Relaxed structures: P63/mmc NbSe2(0001) on Fm-3m ErSb(100)

9 cells of NbSe2(0001) on 5 of ErSb(100), with [1-100] along [001]; the film is strained by +1.9% and −1.9% in the plane and −0.1% along its normal. The learned potential PET-MAD placed the film on the substrate, for up to three pairs of terminations. DFT then relaxed up to 6 Å on each side of the interface, with the rest of the substrate held and the rest of the film rigid, and the same atoms of each slab alone.

The interface (20 Er, 18 Nb, 20 Sb and 36 Se atoms), relaxed in r2SCAN+rVV10:
94
Lattice="4.3272 4.3272 0 -12.9816 8.6544 0 0 0 35.84" pbc="T T F"
Sb -0.003 0.008 6.987
Sb -4.331 4.335 6.987
Sb -0.003 4.336 6.987
Sb -8.658 8.663 6.987
Sb -4.331 8.663 6.987
Er -2.168 2.173 7.253
Er 2.159 2.173 7.253
Er -6.495 6.5 7.253
Er -2.168 6.5 7.253
Er -6.495 10.827 7.253
Er -0.001 0.006 10.164
Sb -2.166 2.171 10.249
Sb 2.162 2.171 10.249
Er -4.328 4.333 10.164
Er -0.001 4.333 10.164
Sb -6.493 6.498 10.249
Sb -2.166 6.498 10.249
Er -8.655 8.661 10.164
Er -4.328 8.661 10.164
Sb -6.493 10.825 10.249
Sb 0.004 0.002 13.33
Er -2.154 2.162 13.258
Er 2.154 2.179 13.258
Sb -4.326 4.329 13.301
Sb -0.005 4.34 13.33
Er -6.483 6.506 13.256
Er -2.175 6.498 13.256
Sb -8.66 8.662 13.303
Sb -4.317 8.673 13.328
Er -6.492 10.813 13.256
Sb -2.175 2.16 16.23
Sb 2.154 2.156 16.228
Sb -6.44 6.545 16.239
Sb -2.146 6.52 16.221
Sb -6.467 10.835 16.222
Er -4.301 4.366 16.52
Er -8.624 8.682 16.526
Er 0 0.007 16.715
Er 0.005 4.333 16.726
Er -4.247 8.739 16.924
Se -0.696 2.719 19.207
Se 2.696 3.655 19.206
Se -3.178 5.016 19.218
Se 0.194 6.016 19.203
Se -8.902 6.522 19.189
Se -2.158 8.426 19.192
Se -11.318 8.869 19.203
Se -7.987 9.827 19.218
Se -5.503 7.501 19.258
Nb -0.24 0.779 20.888
Nb -2.65 3.097 20.885
Nb 0.755 4.111 20.887
Nb -5.088 5.55 20.903
Nb -1.73 6.49 20.888
Nb -7.453 7.917 20.901
Nb -4.069 8.938 20.903
Nb -9.908 10.351 20.884
Nb -6.51 11.272 20.886
Se -0.707 2.693 22.538
Se 2.671 3.642 22.536
Se -3.138 5.046 22.516
Se 0.225 6.03 22.524
Se -8.905 6.518 22.549
Se -2.16 8.425 22.547
Se -11.302 8.9 22.522
Se -7.958 9.868 22.515
Se -5.515 7.489 22.551
Se 1.196 2.172 25.536
Se -4.573 3.615 25.536
Se -1.208 4.576 25.536
Se 2.158 5.538 25.536
Se -6.977 6.019 25.536
Se -3.612 6.98 25.536
Se -9.381 8.422 25.536
Se -6.016 9.384 25.536
Se -8.42 11.788 25.536
Nb -0.235 0.741 27.185
Nb -2.639 3.145 27.185
Nb 0.727 4.107 27.185
Nb -5.043 5.549 27.185
Nb -1.678 6.511 27.185
Nb -7.447 7.953 27.185
Nb -4.082 8.915 27.185
Nb -9.851 10.357 27.185
Nb -6.485 11.319 27.185
Se 1.195 2.172 28.853
Se -4.575 3.614 28.853
Se -1.209 4.576 28.853
Se 2.156 5.538 28.853
Se -6.979 6.019 28.853
Se -3.613 6.98 28.853
Se -9.383 8.422 28.853
Se -6.017 9.384 28.853
Se -8.421 11.788 28.853

The strained slab of P63/mmc NbSe2(0001) alone (18 Nb and 36 Se atoms), relaxed in r2SCAN+rVV10:
54
Lattice="4.3272 4.3272 0 -12.9816 8.6544 0 0 0 23.04" pbc="T T F"
Se -0.712 2.688 6.701
Se 2.652 3.649 6.696
Se -3.116 5.093 6.697
Se 0.248 6.054 6.695
Se -8.886 6.537 6.698
Se -5.521 7.494 6.698
Se -2.159 8.459 6.699
Se -11.29 8.94 6.701
Se -7.925 9.9 6.696
Nb -0.248 0.75 8.369
Nb -2.652 3.158 8.368
Nb 0.721 4.125 8.369
Nb -5.05 5.559 8.369
Nb -1.682 6.526 8.369
Nb -7.455 7.971 8.369
Nb -4.097 8.93 8.369
Nb -9.857 10.374 8.369
Nb -6.495 11.33 8.369
Se -0.712 2.69 10.019
Se 2.652 3.651 10.025
Se -3.115 5.094 10.022
Se 0.249 6.056 10.025
Se -8.885 6.539 10.023
Se -5.52 7.495 10.023
Se -2.158 8.46 10.021
Se -11.29 8.941 10.02
Se -7.924 9.902 10.025
Se 1.204 2.197 12.992
Se -4.566 3.639 12.992
Se -1.2 4.601 12.992
Se 2.165 5.563 12.992
Se -6.97 6.043 12.992
Se -3.604 7.005 12.992
Se -9.374 8.447 12.992
Se -6.008 9.409 12.992
Se -8.412 11.813 12.992
Nb -0.228 0.766 14.641
Nb -2.632 3.17 14.641
Nb 0.734 4.132 14.641
Nb -5.036 5.574 14.641
Nb -1.67 6.536 14.641
Nb -7.44 7.978 14.641
Nb -4.074 8.94 14.641
Nb -9.844 10.382 14.641
Nb -6.478 11.344 14.641
Se 1.202 2.197 16.31
Se -4.567 3.639 16.31
Se -1.202 4.601 16.31
Se 2.164 5.563 16.31
Se -6.971 6.043 16.31
Se -3.606 7.005 16.31
Se -9.376 8.447 16.31
Se -6.01 9.409 16.31
Se -8.414 11.813 16.31
